Relaxed point defects in PSbIn2 (P-4m2)

Each is one defect in a periodic cell, named by the atoms that it adds and removes. Nearby atoms may have rearranged, and its site needn't be the most stable one. Unless it was free, the lattice is the bulk crystal's, which may come from another functional.

One interstitial P atom (In24P13Sb12, charge -2, atomic moments summing to 0.5 μB), loosely relaxed in r2SCAN:
49
Lattice="-4.3997 -8.7993 -6.2489 4.3997 -8.7993 6.2489 -8.7993 4.3997 6.2489" pbc="T T T"
Sb -6.611 -6.605 -3.029
In -2.209 -8.898 -1.474
In -2.329 -13.183 -1.402
In -6.55 -8.883 -1.405
In -2.155 -4.488 -1.417
In -6.598 -4.61 -0.982
P -0.114 -13.204 0.017
P -4.365 -8.845 0.043
P -0.029 -8.796 -0.008
P -4.248 -4.448 0.1
P -0.418 -0.049 0.09
P -10 -4.517 0.631
In -8.498 -6.524 0.948
In -0.061 -15.412 1.421
In -0.054 -10.984 1.41
In 0.054 -6.599 1.401
In -4.343 -11.035 1.514
In -4.334 -6.65 1.494
In -4.35 -2.237 1.467
In 0.088 -2.225 1.483
In -8.687 -1.714 1.452
Sb -10.78 -6.694 3.057
Sb -6.634 -6.647 3.098
Sb -10.956 -2.249 3.054
Sb -2.135 -11.199 3.225
Sb 2.143 -11.025 3.158
Sb -2.122 -6.676 3.176
Sb 2.203 -6.64 3.18
Sb -2.133 -2.295 3.166
Sb -6.57 -2.234 3.164
Sb -6.558 -11.131 3.276
In -2.345 -8.911 4.84
In -6.655 -4.463 4.836
In -7.13 -13.407 4.875
In -6.732 -8.829 4.854
In 1.885 -8.844 4.87
In -2.247 -4.474 4.895
In -6.557 -0.065 4.884
P -4.297 -12.014 5.68
P -4.529 -8.466 6.202
P -4.348 -0.097 6.236
P -0.206 -8.83 6.344
P -0.07 -4.429 6.326
P -4.46 -4.279 6.25
P -8.757 -0.012 6.256
In -0.021 -6.61 7.739
In -4.487 -6.395 7.661
In -4.32 -2.171 7.758
Sb -2.295 -6.691 9.356

One interstitial Sb atom (In24P12Sb13, charge +1), loosely relaxed in r2SCAN:
49
Lattice="-4.3997 -8.7993 -6.2489 4.3997 -8.7993 6.2489 -8.7993 4.3997 6.2489" pbc="T T T"
Sb -6.661 -6.607 -3.054
Sb -2.233 -6.531 -3.146
In -2.239 -8.702 -1.411
In -6.429 -4.419 -1.364
In -2.208 -13.025 -1.289
In -6.575 -8.8 -1.329
In -2.157 -4.422 -1.33
P -4.373 -8.776 0.048
P -4.412 -13.173 0.066
P 0.022 -13.057 0.054
P -8.745 -8.885 0.103
Sb -13.037 -4.532 0.105
P -4.303 -4.423 0.074
P -8.502 -4.44 0.154
In -4.382 -10.966 1.444
In -0.007 -10.821 1.397
In -0.092 -6.578 1.356
In -4.373 -2.226 1.444
In -0.099 -15.187 1.462
In -8.735 -6.684 1.462
In -4.384 -6.615 1.484
In -8.759 -2.233 1.488
In -0.003 -2.524 1.617
Sb 2.075 -6.26 3.045
Sb -6.559 -11.03 3.177
Sb -2.152 -11.035 3.152
Sb 2.249 -11.02 3.205
Sb -6.575 -6.599 3.201
Sb -2.19 -6.602 3.189
Sb -10.945 -6.517 3.17
Sb -2.229 -2.221 3.229
Sb -6.556 -2.14 3.175
In 1.704 -8.422 4.7
In -2.25 -8.84 4.834
In -6.578 -4.358 4.841
In -6.129 -13.185 4.91
In -6.631 -8.823 4.85
In -2.219 -4.414 4.923
In -6.492 0.036 4.906
P -4.424 -8.954 6.204
P -8.804 -4.317 6.196
P -8.754 -0.053 6.212
P -4.429 -4.488 6.292
P -0.152 -8.781 6.356
In -4.413 -6.783 7.535
In -0.092 -6.552 7.741
In -4.424 -2.367 7.788
Sb -2.306 -6.553 9.447
P -4.765 -4.974 10.183

One interstitial Sb atom (In24P12Sb13, charge +3), relaxed in r2SCAN:
49
Lattice="-4.3997 -8.7993 -6.2489 4.3997 -8.7993 6.2489 -8.7993 4.3997 6.2489" pbc="T T T"
P -4.422 -8.821 -6.077
Sb -2.281 -10.976 -3.137
Sb -4.415 -8.803 -3.12
Sb -6.573 -6.596 -3.139
In -2.237 -13.187 -1.387
In -2.293 -4.46 -1.449
In -6.598 -4.332 -1.443
In -6.971 -8.755 -1.225
In -1.855 -8.825 -1.213
P -4.407 -8.787 -0.179
P -8.787 -4.388 -0.042
P -4.43 -4.365 -0.037
In 0.009 -15.076 1.214
In -0.076 -2.54 1.223
In -4.411 -11.001 1.334
In -4.424 -6.575 1.299
In -8.737 -2.206 1.336
In -4.461 -2.161 1.347
In -8.825 -6.498 1.422
In 0.098 -10.984 1.52
In 0.049 -6.653 1.518
Sb -6.572 -11.017 3.13
Sb -2.214 -10.957 3.061
Sb -6.589 -6.609 3.066
Sb -2.252 -6.577 3.074
Sb -10.986 -2.291 3.082
Sb -6.595 -2.239 3.125
Sb -2.247 -2.141 3.14
Sb 2.247 -6.627 3.231
In -6.517 -8.787 4.768
In -2.243 -8.773 4.8
In -6.454 -4.442 4.816
In -2.158 -4.415 4.843
In -6.64 -0.032 4.793
In -6.62 -13.191 4.899
In 2.172 -8.826 4.943
P -8.75 -8.57 6.105
P -8.856 -0.251 6.128
P -4.398 -8.788 6.25
P -0.065 -8.784 6.228
P -4.326 -4.407 6.263
P 0.007 -4.422 6.254
P -8.538 -4.419 6.376
P -4.64 0.001 6.442
In -0.031 -6.625 7.641
In -4.336 -6.604 7.652
In -4.401 -2.268 7.726
Sb -6.486 -6.61 9.446
Sb -2.181 -6.583 9.427

One interstitial Sb atom (In24P12Sb13, charge -1), loosely relaxed in r2SCAN:
49
Lattice="-4.3997 -8.7993 -6.2489 4.3997 -8.7993 6.2489 -8.7993 4.3997 6.2489" pbc="T T T"
Sb -6.488 -6.635 -3.183
Sb -2.259 -6.447 -3.024
In -2.194 -8.768 -1.46
In -2.286 -13.123 -1.444
In -6.574 -8.805 -1.415
In -6.344 -4.5 -1.355
In -2.201 -4.296 -1.303
P -8.508 -5.576 -0.729
P -0.092 -13.199 0.009
P -4.373 -8.81 0.01
P -0.053 -8.811 0.039
P -4.3 -4.353 0.157
Sb -9.893 -4.076 0.751
In 0.031 -15.46 1.335
In -4.411 -11.019 1.436
In -8.558 -6.984 1.374
In -4.33 -6.626 1.435
In 0.03 -6.578 1.394
In 0.048 -2.167 1.376
In -0.075 -11.027 1.456
In -4.41 -2.151 1.532
In -8.809 -1.707 1.505
Sb -6.691 -10.809 3.04
Sb -10.872 -6.573 3.029
Sb 2.145 -10.964 3.144
Sb -2.144 -6.597 3.146
Sb -2.128 -2.203 3.132
Sb -2.257 -11.044 3.238
Sb 2.171 -6.602 3.168
Sb -6.528 -6.535 3.164
Sb -6.635 -2.095 3.188
In -7.085 -12.929 4.736
In -2.24 -4.388 4.85
In -2.314 -8.774 4.869
In 1.86 -8.796 4.865
In -6.702 -8.696 4.889
In -6.701 -4.334 4.857
In -6.568 0.112 4.869
P 4.041 -8.819 6.193
P -4.49 -8.517 6.238
P -4.463 -4.43 6.209
P -4.385 -0.262 6.194
P -0.051 -4.396 6.268
P -8.766 0.021 6.256
P -0.208 -8.776 6.359
In -4.481 -2.333 7.626
In 0.008 -6.55 7.727
In -4.364 -6.469 7.762
Sb -2.158 -6.424 9.483

One interstitial Sb atom (In24P12Sb13, charge -3), loosely relaxed in r2SCAN:
49
Lattice="-4.3997 -8.7993 -6.2489 4.3997 -8.7993 6.2489 -8.7993 4.3997 6.2489" pbc="T T T"
Sb -6.374 -6.761 -3.414
Sb -2.734 -6.29 -2.551
In -2.332 -13.067 -1.621
In -6.101 -4.676 -1.584
In -6.51 -8.801 -1.449
In -2.115 -8.673 -1.322
In -1.814 -4.237 -1.061
P -0.167 -13.236 -0.168
P -8.181 -4.669 -0.233
P -8.661 -8.848 0.032
P -4.367 -8.796 0.037
P 0.037 -8.884 0.102
P -4.174 -4.279 0.102
In -0.094 -15.698 0.751
Sb -10.787 -3.553 1.109
In -8.669 -6.592 1.29
In -0.081 -11.173 1.383
In -4.434 -11.009 1.391
In -4.358 -6.546 1.376
In -0.07 -1.99 1.37
In 0.071 -6.659 1.454
In -4.632 -2.17 1.48
In -9.206 -1.519 1.911
Sb -10.974 -6.37 3.009
Sb 2.108 -11.157 3.084
Sb -2.191 -6.686 3.143
Sb -6.562 -6.628 3.138
Sb -2.292 -2.211 3.103
Sb -6.566 -11.079 3.165
Sb -2.244 -11.127 3.157
Sb 2.215 -6.677 3.201
Sb -6.81 -2.156 3.225
In -6.077 -13.326 4.781
In 1.785 -8.993 4.785
In -2.21 -4.418 4.799
In -2.414 -8.896 4.881
In -6.677 -8.834 4.862
In -6.662 -4.427 4.851
In -6.453 0.009 4.931
P -0.034 -4.396 6.216
P -4.417 -4.302 6.199
P -0.266 -8.828 6.279
P -4.546 -8.55 6.332
P -8.488 0.054 6.52
In 0.008 -6.608 7.644
In -4.461 -6.361 7.712
In -4.372 -2.21 7.7
Sb -2.196 -6.653 9.349
P -4.705 -4.746 11.946

One interstitial Sb atom (In24P12Sb13, charge +2, atomic moments summing to 0.5 μB), loosely relaxed in r2SCAN:
49
Lattice="-4.3997 -8.7993 -6.2489 4.3997 -8.7993 6.2489 -8.7993 4.3997 6.2489" pbc="T T T"
Sb -6.72 -6.587 -3.055
Sb -2.264 -6.52 -3.094
In -2.222 -13.137 -1.377
In -2.225 -8.735 -1.398
In -6.426 -4.394 -1.361
In -6.585 -8.793 -1.335
In -2.097 -4.38 -1.309
P -4.427 -13.098 0.006
P -0.013 -13.084 0.007
P -4.38 -8.728 0.027
P -8.75 -8.864 0.106
P 0.042 -4.49 0.095
P -4.289 -4.347 0.064
P -8.486 -4.429 0.204
In -4.32 -10.911 1.412
In 0.019 -10.877 1.358
In -4.342 -6.553 1.44
In -0.105 -15.148 1.493
In -8.72 -6.685 1.501
In 0.024 -6.652 1.477
In 0.021 -2.398 1.545
In -8.808 -2.214 1.528
In -4.422 -2.183 1.499
Sb -6.516 -11.093 3.131
Sb -2.111 -11.007 3.157
Sb -10.949 -6.552 3.167
Sb -6.523 -6.64 3.18
Sb -2.173 -6.6 3.18
Sb 2.216 -6.575 3.191
Sb -6.603 -2.159 3.214
Sb -2.205 -2.162 3.18
Sb 2.249 -10.906 3.254
In -6.676 -8.877 4.813
In -2.305 -8.811 4.843
In -6.628 -4.407 4.822
In -2.214 -4.375 4.839
In -6.088 -13.173 4.961
In 1.696 -8.649 4.997
In -6.56 -0.053 5.023
P -4.49 -8.97 6.2
P -4.426 -4.447 6.204
P -8.802 -4.341 6.223
P -0.32 -8.705 6.49
In -4.484 -6.742 7.391
In -0.135 -6.395 7.722
In -4.375 -2.341 7.714
Sb -2.4 -6.625 9.498
P -4.411 -5.031 9.868
Sb -4.397 -4.435 12.456

One interstitial Sb atom (In24P12Sb13, charge -2, atomic moments summing to 0.5 μB), loosely relaxed in r2SCAN:
49
Lattice="-4.3997 -8.7993 -6.2489 4.3997 -8.7993 6.2489 -8.7993 4.3997 6.2489" pbc="T T T"
Sb -6.467 -6.658 -3.304
Sb -3.216 -6.522 -2.263
In -6.481 -8.809 -1.471
In -6.534 -4.519 -1.452
In -2.246 -13.215 -1.448
In -1.784 -4.384 -1.395
In -2.115 -8.84 -1.272
P -8.826 -4.684 -0.203
P -4.323 -4.324 -0.059
P -8.652 -8.871 -0.025
P -4.406 -8.944 0.081
In 0.246 -15.539 1.132
In -4.367 -6.582 1.249
In -8.779 -6.71 1.326
In -0.038 -11.12 1.423
In 0.08 -6.63 1.403
In -4.547 -2.197 1.374
In -4.493 -11.107 1.453
In 0.02 -2.17 1.451
Sb -10.301 -3.406 1.62
In -9.149 -0.985 2.108
Sb -6.561 -6.6 3.022
Sb -2.19 -6.606 3.029
Sb -2.261 -2.196 3.045
Sb -2.25 -11.06 3.133
Sb -10.948 -6.575 3.146
Sb -6.745 -2.184 3.088
Sb -6.639 -11.111 3.213
In -6.668 -13.455 4.743
In -2.164 -4.392 4.746
In 2.059 -8.928 4.793
In -6.629 -8.778 4.764
In -2.244 -8.793 4.78
In -6.638 -4.407 4.753
In -6.409 -0.084 4.845
P 4.28 -8.985 6.077
P -4.445 -8.498 6.12
P -4.394 -4.234 6.1
P -8.816 -8.826 6.173
P -0.089 -8.807 6.213
P -0.034 -4.448 6.232
P -8.704 -4.47 6.313
P -8.522 0.015 6.353
In -4.45 -6.344 7.483
In -0.01 -6.634 7.658
In -4.366 -2.191 7.663
Sb -2.291 -6.767 9.23
Sb -6.583 -6.659 9.293
Sb -6.566 -2.268 9.408

One interstitial In atom (In25P12Sb12, charge +3), relaxed in r2SCAN:
49
Lattice="-4.3997 -8.7993 -6.2489 4.3997 -8.7993 6.2489 -8.7993 4.3997 6.2489" pbc="T T T"
Sb -2.343 -10.89 -3.146
In -4.427 -8.797 -3.096
Sb -6.498 -6.695 -3.13
In -2.283 -4.381 -1.465
In -2.273 -13.139 -1.389
In -6.535 -4.426 -1.389
In -6.844 -8.87 -1.178
In -1.998 -8.693 -1.201
P -8.775 -4.389 -0.058
P -4.409 -8.805 -0.016
P -4.388 -4.405 0.018
P -0.007 -0.015 -0.008
In 0.086 -15.222 1.179
In -0.136 -2.39 1.193
In -4.389 -11.036 1.408
In -4.452 -6.593 1.41
In -8.86 -6.482 1.412
In -8.727 -2.214 1.354
In -4.431 -2.191 1.379
In 0.063 -10.995 1.476
In -0.016 -6.597 1.478
Sb -2.181 -11.055 3.108
Sb -6.589 -10.98 3.123
Sb -6.659 -6.576 3.118
Sb -2.249 -6.643 3.126
Sb -10.962 -2.202 3.08
Sb -6.586 -2.204 3.128
Sb 2.2 -6.534 3.155
Sb -2.248 -2.217 3.168
In -6.58 -13.182 4.82
In -2.208 -8.851 4.826
In -6.536 -8.775 4.798
In 2.178 -8.76 4.828
In -6.519 -4.394 4.832
In -6.627 0.005 4.793
In -2.169 -4.469 4.863
P -8.783 -8.648 6.127
P -8.858 -0.142 6.138
P -4.385 -8.81 6.242
P -0.007 -8.833 6.211
P -4.36 -4.411 6.253
P 0.004 -4.439 6.287
P -8.64 -4.397 6.355
P -4.589 0.015 6.41
In 0.034 -6.683 7.62
In -4.319 -6.617 7.624
In -4.406 -2.264 7.705
Sb -6.499 -6.566 9.375
Sb -2.135 -6.584 9.378

One interstitial In atom (In25P12Sb12, charge +1), relaxed in r2SCAN:
49
Lattice="-4.3997 -8.7993 -6.2489 4.3997 -8.7993 6.2489 -8.7993 4.3997 6.2489" pbc="T T T"
P -4.415 -8.805 -6.118
Sb -2.277 -10.954 -3.13
In -4.422 -8.796 -3.129
Sb -6.578 -6.616 -3.136
In -2.277 -4.476 -1.46
In -2.22 -13.143 -1.407
In -6.621 -4.381 -1.438
In -6.932 -8.781 -1.237
In -1.899 -8.803 -1.235
P -4.41 -8.795 -0.136
P -4.385 -13.203 0.01
P -8.812 -4.398 -0.027
P -4.426 -4.396 -0.041
In 0 -15.103 1.206
In -0.047 -2.498 1.221
In -4.395 -6.613 1.314
In -4.403 -10.97 1.353
In -8.846 -6.535 1.442
In -8.785 -2.204 1.366
In -4.411 -2.204 1.371
In 0.085 -10.963 1.501
In 0.06 -6.655 1.498
Sb -6.581 -11.004 3.133
Sb -2.205 -10.977 3.091
Sb -6.573 -6.583 3.058
Sb -2.221 -6.594 3.095
Sb -11.02 -2.268 3.072
Sb -6.592 -2.237 3.091
Sb -2.209 -2.163 3.128
Sb 2.231 -6.61 3.238
In -6.54 -8.758 4.772
In -2.211 -8.787 4.824
In -6.463 -4.418 4.82
In -2.154 -4.401 4.83
In -6.664 -0.052 4.79
In -6.647 -13.194 4.889
In 2.208 -8.819 4.931
P -8.759 -8.549 6.115
P -8.861 -0.256 6.134
P -4.395 -8.791 6.243
P -0.029 -8.8 6.25
P -4.325 -4.403 6.264
P -8.544 -4.411 6.36
P -4.651 -0.005 6.415
In -4.36 -6.607 7.656
In -0.012 -6.613 7.656
In -4.421 -2.248 7.724
Sb -6.515 -6.609 9.444
Sb -2.19 -6.595 9.414

One interstitial In atom (In25P12Sb12, charge +2, atomic moments summing to 0.6 μB), relaxed in r2SCAN:
49
Lattice="-4.3997 -8.7993 -6.2489 4.3997 -8.7993 6.2489 -8.7993 4.3997 6.2489" pbc="T T T"
P -4.413 -8.811 -6.179
Sb -2.278 -10.947 -3.131
In -4.417 -8.795 -3.121
Sb -6.565 -6.629 -3.131
In -2.28 -4.435 -1.451
In -2.245 -13.163 -1.406
In -6.589 -4.383 -1.422
In -6.873 -8.803 -1.232
In -1.953 -8.783 -1.227
P -4.407 -8.796 -0.078
P -4.391 -13.215 0.016
P -8.797 -4.39 -0.038
P -4.415 -4.391 -0.013
In 0.022 -15.164 1.213
In -0.066 -2.443 1.222
In -4.396 -11.002 1.376
In -4.42 -6.594 1.357
In -8.834 -6.513 1.421
In -8.76 -2.208 1.359
In -4.43 -2.187 1.374
In 0.07 -10.986 1.49
In 0.027 -6.629 1.492
Sb -6.58 -10.997 3.129
Sb -2.198 -10.997 3.097
Sb -6.606 -6.588 3.091
Sb -2.234 -6.602 3.11
Sb -10.995 -2.246 3.083
Sb -6.594 -2.228 3.114
Sb -2.222 -2.183 3.132
Sb 2.224 -6.595 3.195
In -6.539 -8.776 4.789
In -2.217 -8.803 4.823
In -6.497 -4.414 4.828
In -2.164 -4.42 4.846
In -6.637 -0.026 4.791
In -6.616 -13.19 4.86
In 2.188 -8.806 4.885
P -8.776 -8.612 6.127
P -8.849 -0.194 6.142
P -4.393 -8.797 6.246
P -0.026 -8.806 6.231
P -4.345 -4.404 6.258
P -8.601 -4.406 6.357
P -4.599 0.002 6.402
In -4.343 -6.606 7.642
In -0.002 -6.635 7.637
In -4.405 -2.253 7.711
Sb -6.51 -6.601 9.411
Sb -2.172 -6.59 9.399

In in place of one P atom (In25P11Sb12, charge -2), relaxed in r2SCAN:
48
Lattice="-4.3997 -8.7993 -6.2489 4.3997 -8.7993 6.2489 -8.7993 4.3997 6.2489" pbc="T T T"
Sb -2.201 -11.048 -3.082
Sb -6.599 -6.542 -3.084
Sb -2.216 -6.538 -3.086
In -2.2 -8.788 -1.465
In -2.179 -13.249 -1.411
In -6.589 -8.776 -1.419
In -6.539 -4.38 -1.361
In -2.131 -4.364 -1.39
P -0.014 -13.13 0.004
P -8.788 -8.791 0.003
P -4.374 -8.772 -0.025
P -8.706 -4.381 0.016
P -4.332 -4.383 0.015
In -0.004 -15.284 1.414
In -4.386 -10.988 1.354
In -0.022 -10.961 1.353
In -8.816 -6.583 1.415
In -4.373 -6.588 1.403
In -0.004 -6.631 1.359
In 0.018 -2.3 1.411
In -8.83 -2.203 1.433
In -4.366 -2.183 1.427
Sb -6.557 -11.012 3.073
Sb -2.203 -11.008 3.113
Sb 2.134 -11.008 3.083
Sb -6.587 -6.608 3.114
Sb -2.182 -6.604 3.135
Sb 2.152 -6.623 3.08
Sb -6.591 -2.186 3.123
Sb -2.176 -2.23 3.18
In -6.476 -13.201 4.838
In -6.646 -8.824 4.821
In -2.298 -8.817 4.843
In 2.079 -8.821 4.811
In -6.598 -4.4 4.823
In -6.588 0.026 4.834
In -2.231 -4.411 4.881
P -0.104 -8.832 6.204
In 4.389 -8.79 6.242
P -8.81 -4.396 6.198
P 0.006 -4.427 6.24
P -4.47 -8.809 6.259
P -4.43 -4.422 6.272
P -8.763 -0.063 6.261
In 0.024 -6.655 7.627
In -4.424 -6.617 7.689
In -4.408 -2.203 7.663
Sb -2.157 -6.594 9.33

In in place of one P atom (In25P11Sb12, charge -1, atomic moments summing to 0.5 μB), relaxed in r2SCAN:
48
Lattice="-4.3997 -8.7993 -6.2489 4.3997 -8.7993 6.2489 -8.7993 4.3997 6.2489" pbc="T T T"
Sb -6.592 -6.552 -3.104
Sb -2.236 -6.555 -3.119
In -2.227 -8.79 -1.465
In -2.222 -13.225 -1.432
In -6.572 -8.783 -1.429
In -6.507 -4.381 -1.388
In -2.141 -4.383 -1.423
In -0.021 -17.547 -0.018
P -0.046 -13.069 -0.035
P -8.759 -8.8 0.01
P -4.385 -8.796 -0.01
P -8.644 -4.378 0.044
P -4.319 -4.392 0.003
In -0.019 -15.206 1.374
In -4.415 -11.003 1.396
In -0.048 -10.926 1.355
In -8.764 -6.591 1.413
In -4.364 -6.593 1.39
In 0.01 -6.637 1.38
In 0.022 -2.388 1.37
In -8.818 -2.187 1.444
In -4.39 -2.203 1.419
Sb -6.584 -11.042 3.148
Sb -2.215 -10.992 3.123
Sb 2.125 -11.01 3.076
Sb -10.991 -6.626 3.106
Sb -6.56 -6.616 3.126
Sb -2.182 -6.598 3.129
Sb 2.17 -6.65 3.125
Sb -6.585 -2.206 3.132
Sb -2.169 -2.213 3.126
In -6.641 -8.815 4.839
In -2.327 -8.8 4.844
In -6.595 -4.408 4.835
In -6.541 0.005 4.823
In -6.398 -13.255 4.905
In 1.991 -8.872 4.858
In -2.224 -4.4 4.857
P -0.157 -8.826 6.244
P -8.823 -4.381 6.182
P -0.011 -4.411 6.241
P -8.749 -0.098 6.202
P -4.476 -8.787 6.284
P -4.415 -4.398 6.269
In 0.016 -6.632 7.635
In -4.416 -6.583 7.699
In -4.399 -2.201 7.682
Sb -2.156 -6.596 9.355

In in place of one Sb atom (In25P12Sb11, charge -2), relaxed in r2SCAN:
48
Lattice="-4.3997 -8.7993 -6.2489 4.3997 -8.7993 6.2489 -8.7993 4.3997 6.2489" pbc="T T T"
Sb -6.594 -6.603 -3.163
Sb -2.188 -10.993 -3.094
In -2.21 -6.602 -3.112
In -2.205 -13.195 -1.422
In -6.594 -8.78 -1.412
In -2.191 -8.708 -1.447
In -2.196 -4.5 -1.442
In -6.601 -4.43 -1.412
P -0.03 -13.202 -0.01
P -8.791 -8.798 0.003
P -4.41 -8.827 0.014
P -8.78 -4.408 -0.003
P -4.409 -4.37 0.007
In 0.102 -15.409 1.434
In -4.418 -11.001 1.422
In 0.025 -11.01 1.4
In -8.807 -6.594 1.414
In -4.409 -6.596 1.375
In 0.018 -6.591 1.361
In -4.403 -2.195 1.421
In 0.047 -2.191 1.405
In -8.902 -2.191 1.453
Sb -2.194 -11.01 3.122
Sb -6.589 -6.591 3.131
Sb -2.188 -6.589 3.092
Sb 2.189 -6.604 3.123
Sb -6.601 -2.184 3.112
Sb -2.173 -2.186 3.115
Sb -6.604 -11.006 3.166
Sb 2.192 -11.014 3.151
In -2.204 -8.788 4.818
In 2.19 -8.812 4.825
In -6.604 -4.373 4.84
In -2.202 -4.392 4.823
In -6.607 -13.22 4.882
In -6.605 -8.782 4.868
In -6.604 -0.011 4.851
P -4.375 -8.782 6.235
P -0.011 -8.795 6.242
P 4.366 -8.81 6.236
P -4.391 -4.393 6.247
P -0.011 -4.403 6.248
P -8.788 -4.421 6.261
P -8.789 0.03 6.259
In -4.429 -6.598 7.654
In -0.02 -6.602 7.669
In -4.394 -2.195 7.666
Sb -2.224 -6.601 9.38

In in place of one Sb atom (In25P12Sb11, charge -1, atomic moments summing to 0.5 μB), relaxed in r2SCAN:
48
Lattice="-4.3997 -8.7993 -6.2489 4.3997 -8.7993 6.2489 -8.7993 4.3997 6.2489" pbc="T T T"
Sb -6.607 -6.608 -3.172
Sb -2.193 -10.882 -3.106
In -2.217 -13.138 -1.429
In -6.607 -8.774 -1.418
In -6.592 -4.432 -1.435
In -2.196 -8.647 -1.321
In -2.19 -4.552 -1.327
P -0.039 -13.196 -0.032
P -8.8 -8.792 0.005
P -4.43 -8.799 0.034
P 0.03 -8.801 0.043
P -8.77 -4.407 -0.03
P -4.42 -4.393 0.025
In 0.048 -15.408 1.397
In -4.415 -11.006 1.419
In 0.005 -11.028 1.395
In -8.8 -6.58 1.397
In -4.425 -6.592 1.424
In 0.036 -6.589 1.417
In -8.839 -2.205 1.412
In -4.385 -2.191 1.418
In 0.024 -2.175 1.401
In -11 -2.2 3.04
Sb 2.189 -11.112 3.137
Sb -6.606 -11.003 3.149
Sb -2.195 -11.008 3.117
Sb -6.614 -6.594 3.147
Sb -2.19 -6.587 3.109
Sb -6.586 -2.193 3.107
Sb -2.175 -2.191 3.126
In 2.184 -8.857 4.818
In -2.2 -8.794 4.816
In -6.601 -4.372 4.838
In -2.214 -4.393 4.834
In -6.594 -0.009 4.831
In -6.603 -13.217 4.858
In -6.605 -8.794 4.862
P -4.374 -8.794 6.222
P -0.007 -8.806 6.232
P 4.365 -8.815 6.212
P -0.014 -4.394 6.239
P -4.405 -4.4 6.256
P -8.762 0.012 6.282
In -4.419 -6.615 7.643
In -0.02 -6.602 7.647
In -4.392 -2.194 7.655
Sb -2.22 -6.601 9.366
Sb -6.582 -2.197 9.396

Sb in place of one In atom (In47P24Sb25, charge +2), relaxed in r2SCAN:
96
Lattice="0 8.7993 12.4978 8.7993 -13.199 0 8.7993 13.199 0" pbc="T T T"
P 8.807 -8.861 0.003
P 4.407 -4.401 0.001
P 8.808 -4.431 0.001
P 13.203 -4.402 0.004
P 8.805 4.403 0.004
P 8.805 8.819 0.004
In 4.474 2.197 1.314
In 13.122 2.2 1.317
In 4.417 -2.21 1.403
In 8.798 -2.221 1.402
In 13.176 -2.21 1.406
In 8.797 2.19 1.389
In 4.426 6.604 1.406
In 8.799 6.606 1.405
In 13.173 6.606 1.402
Sb 8.799 -11.002 1.47
In 8.801 -6.588 1.466
In 8.798 10.981 1.459
Sb 6.571 -6.596 3.123
Sb 11.028 -6.596 3.126
Sb 6.605 -2.208 3.123
Sb 10.988 -2.209 3.128
Sb 2.3 2.203 3.126
Sb 6.593 2.2 3.138
Sb 11.001 2.203 3.138
Sb 15.3 2.199 3.129
Sb 6.61 6.596 3.131
Sb 10.99 6.599 3.127
Sb 6.574 10.986 3.125
Sb 11.02 10.988 3.125
In 6.604 -4.396 4.846
In 11.01 -4.398 4.85
In 6.605 -0.014 4.833
In 11.003 -0.012 4.832
In 6.607 4.406 4.847
In 11.007 4.409 4.845
In 6.606 8.784 4.85
In 11.003 8.785 4.847
In 2.194 4.449 4.874
In 15.422 4.447 4.869
In 6.628 13.148 4.861
In 10.983 13.15 4.861
P 8.804 -4.405 6.242
P 4.398 0.01 6.237
P 8.804 0 6.239
P 13.209 0.012 6.234
P 8.807 4.387 6.248
P 8.804 8.792 6.246
P 13.203 8.79 6.247
P 4.403 4.384 6.263
P 13.208 4.385 6.26
P 4.407 8.79 6.252
P 8.804 13.204 6.265
P 8.806 17.596 6.268
In 8.797 -2.2 7.628
In 8.8 2.189 7.648
In 8.801 6.587 7.643
In 4.425 10.999 7.633
In 13.171 10.995 7.632
In 8.798 -6.583 7.666
In 4.405 2.186 7.678
In 13.195 2.187 7.672
In 4.393 6.598 7.671
In 13.207 6.6 7.663
In 8.798 10.979 7.655
In 8.799 15.398 7.68
Sb 6.589 -2.198 9.333
Sb 11.005 -2.194 9.333
Sb 6.62 2.192 9.394
Sb 10.98 2.193 9.393
Sb 2.184 6.603 9.399
Sb 6.608 6.578 9.367
Sb 10.996 6.58 9.365
Sb 15.41 6.603 9.399
Sb 6.602 10.998 9.369
Sb 10.993 10.999 9.368
Sb 6.595 15.412 9.382
Sb 11.002 15.411 9.382
In 6.547 -0.035 11.065
In 11.067 -0.033 11.065
In 6.606 4.395 11.099
In 11.009 4.398 11.097
In 2.268 8.836 11.061
In 6.632 8.784 11.058
In 10.982 8.786 11.057
In 15.341 8.834 11.064
In 6.633 13.2 11.068
In 10.979 13.2 11.069
In 6.604 17.602 11.106
In 11.007 17.602 11.104
P 8.806 -4.343 12.494
P 4.435 8.782 12.48
P 8.806 8.781 12.494
P 13.174 8.782 12.483
P 4.435 13.212 12.483
P 13.177 13.211 12.483
